Relaxed structures: NaSeAsS

In NaSeAsS, one Na atom in 8 was replaced by Mg or Rb. All runs used one cell of 32 atoms, in which the atoms and the lattice relaxed.

NaSeAsS (Cc), relaxed in r2SCAN (our DFT code):
{"group": "Cc", "cell": {"a": 12.988, "b": 5.788, "c": 5.761, "beta": 112.18}, "sites": [["As", "4a", 0.2948, 0.2178, 0.8362], ["Na", "4a", 0.0003, 0.2364, 0.9982], ["S", "4a", 0.4756, 0.2349, 0.9769], ["Se", "4a", 0.2511, 0.1949, 0.2198]]}

NaSeAsS (Cc), relaxed in PBEsol (our DFT code):
{"group": "Cc", "cell": {"a": 12.957, "b": 5.621, "c": 5.621, "beta": 112.15}, "sites": [["As", "4a", 0.2936, 0.2187, 0.8296], ["Na", "4a", 0.002, 0.236, 0.9976], ["S", "4a", 0.4752, 0.2349, 0.9741], ["Se", "4a", 0.2511, 0.2163, 0.2299]]}

Mg substituting for Na in NaSeAsS (Cc), 1 in 8, relaxed in r2SCAN (our DFT code):
32
Lattice="2.0869 5.7298 -5.2697 2.1871 -5.6977 -5.1944 -12.8182 0.1183 0.0345" pbc="T T T"
Se 0.314 -1.141 -9.036
Na 3.205 -1.358 -7.864
Na -3.291 1.505 -7.829
S -9.373 1.608 -7.734
S -3.028 -1.34 -7.515
As -7.328 1.711 -6.969
As -0.905 -1.216 -6.889
Se -0.64 1.238 -6.397
Se -7.058 4.192 -6.427
Se -6.821 -1.531 -6.282
Na -10.628 -4.202 -5.178
Na -10.677 1.503 -5.208
Na -4.429 4.28 -5.245
Mg -4.223 -1.438 -5.137
S -10.319 -1.343 -5.092
S -4.083 1.242 -5.099
S -10.473 4.358 -5.13
S -3.997 -4.096 -5.049
As -8.428 4.298 -4.365
As -1.92 -4.317 -4.302
As -8.298 -1.425 -4.269
As -2.007 1.339 -4.343
Se -1.713 -1.192 -3.794
Se -8.073 1.824 -3.803
Se -8.033 -3.903 -3.748
S -5.082 -1.353 -2.607
Na 1.091 -1.377 -2.635
Na -5.423 1.505 -2.601
S -11.447 1.63 -2.463
As -3.06 -1.246 -1.717
As -9.393 1.669 -1.727
Se -2.778 1.211 -1.183

Mg substituting for Na in NaSeAsS (Cc), 1 in 8, relaxed in PBEsol (our DFT code):
32
Lattice="2.0759 5.5745 -5.1408 2.1805 -5.5714 -5.0959 -12.7898 0.1207 0.0241" pbc="T T T"
Se 0.33 -1.22 -8.893
Na 3.148 -1.356 -7.706
Na -3.292 1.447 -7.66
S -9.354 1.544 -7.551
S -3.033 -1.33 -7.371
As -7.307 1.641 -6.78
As -0.915 -1.236 -6.704
Se -0.622 1.259 -6.311
Se -7.023 4.154 -6.334
Se -6.798 -1.433 -6.212
Na 2.155 -4.227 -5.109
Na 2.105 1.336 -5.123
Na -4.43 4.176 -5.121
S -4.005 -4.013 -4.954
Mg -4.213 -1.399 -5.03
S -10.311 -1.32 -4.983
S -4.076 1.235 -4.985
S -10.45 4.246 -5.002
As -1.921 -4.195 -4.191
As -8.284 -1.382 -4.16
As -1.995 1.339 -4.217
As -8.401 4.199 -4.234
Se -1.702 -1.242 -3.758
Se -8.036 1.698 -3.761
Se -7.992 -3.886 -3.725
Na 1.055 -1.355 -2.584
S -5.086 -1.332 -2.544
Na -5.417 1.457 -2.545
S -11.428 1.578 -2.402
As -3.063 -1.246 -1.634
As -9.374 1.613 -1.649
Se -2.754 1.249 -1.203

Mg substituting for Na in NaSeAsS (Cc), 1 in 8, relaxed in LDA (CP2K) (doubtful: the cells may differ in a second way, such as a distortion that only some of them made, so their differences needn't come from the stated change):
32
Lattice="2.081 5.4864 -5.0642 2.1501 -5.4851 -5.036 -12.5227 0.0819 0.1016" pbc="T T T"
Se 0.428 -1.254 -8.778
Na 3.115 -1.347 -7.597
Na -3.15 1.421 -7.495
S -9.144 1.469 -7.378
S -2.936 -1.315 -7.28
As -0.821 -1.236 -6.583
As -7.099 1.555 -6.603
Se -0.531 1.27 -6.222
Se -6.808 4.113 -6.207
Se -6.648 -1.381 -6.118
Na 2.097 1.317 -5.051
Na 2.131 -4.167 -5.04
Mg -4.119 -1.379 -4.951
Na -4.284 4.114 -5.004
S -3.931 -3.983 -4.858
S -10.141 -1.342 -4.852
S -3.973 1.245 -4.876
S -10.232 4.141 -4.859
As -1.847 -4.124 -4.079
As -1.892 1.34 -4.094
As -8.184 4.097 -4.091
As -8.112 -1.392 -4.035
Se -1.611 -1.265 -3.708
Se -7.825 1.565 -3.659
Se -7.792 -3.924 -3.637
Na 1.038 -1.352 -2.54
S -4.989 -1.316 -2.461
Na -5.262 1.432 -2.455
S -11.236 1.496 -2.315
As -2.955 -1.242 -1.566
As -9.188 1.523 -1.548
Se -2.65 1.263 -1.177

Rb substituting for Na in NaSeAsS (Cc), 1 in 8, relaxed in r2SCAN (our DFT code):
32
Lattice="2.3103 5.8843 -5.346 1.9511 -5.8917 -5.5021 -13.1509 -0.4275 -0.1215" pbc="T T T"
Se -6.127 1.259 -9.443
Se 0.399 -1.109 -9.315
Na 3.086 -1.577 -8.212
S -3.047 -1.277 -8.118
S -9.566 0.963 -8.118
Na -3.26 1.647 -8.05
As -7.516 1.069 -7.402
As -1.03 -1.268 -7.301
Se -7.563 -2.526 -6.921
Se -7.185 3.431 -6.716
Se -0.629 1.091 -6.594
Na -11.147 -5.102 -5.616
Na -10.968 0.799 -5.561
S -10.911 -2.186 -5.49
Rb -4.889 -1.297 -5.516
S -10.643 3.724 -5.416
S -4.242 -4.496 -5.321
Na -4.274 4.469 -5.31
S -3.965 1.682 -5.19
As -8.848 -2.285 -4.82
As -8.596 3.603 -4.683
As -2.199 -4.604 -4.596
As -1.936 1.322 -4.495
Se -8.279 1.226 -4.026
Se -1.821 -1.096 -3.896
Na 0.973 -1.575 -2.753
S -11.789 0.9 -2.766
Na -5.405 1.644 -2.63
S -5.227 -1.286 -2.392
As -9.748 0.995 -2.024
As -3.136 -1.251 -1.792
Se -2.761 1.115 -1.147

Rb substituting for Na in NaSeAsS (Cc), 1 in 8, relaxed in PBEsol (our DFT code):
32
Lattice="2.286 5.7205 -5.2145 1.9888 -5.7352 -5.3499 -13.2242 -0.344 -0.1313" pbc="T T T"
Se -6.216 1.249 -9.221
Se 0.431 -1.247 -9.147
Na 3.077 -1.447 -7.963
S -3.009 -1.309 -7.928
S -9.671 1.087 -7.896
Na -3.294 1.543 -7.891
As -7.623 1.162 -7.153
As -0.992 -1.284 -7.098
Se -7.622 -2.21 -6.747
Se -7.257 3.562 -6.554
Se -0.61 1.127 -6.495
Rb -4.825 -1.369 -5.41
Na 1.998 -4.475 -5.327
S -10.976 -1.972 -5.315
Na 2.148 1.266 -5.279
S -10.733 3.769 -5.254
S -4.214 -4.455 -5.208
Na -4.363 4.274 -5.245
S -3.984 1.561 -5.098
As -8.916 -2.078 -4.614
As -2.171 -4.542 -4.464
As -8.689 3.643 -4.497
As -1.95 1.239 -4.377
Se -1.788 -1.212 -3.863
Se -8.376 1.226 -3.934
Na 0.963 -1.45 -2.652
S -11.911 1.04 -2.679
Na -5.437 1.543 -2.619
S -5.204 -1.307 -2.356
As -9.87 1.115 -1.912
As -3.116 -1.266 -1.734
Se -2.752 1.148 -1.191
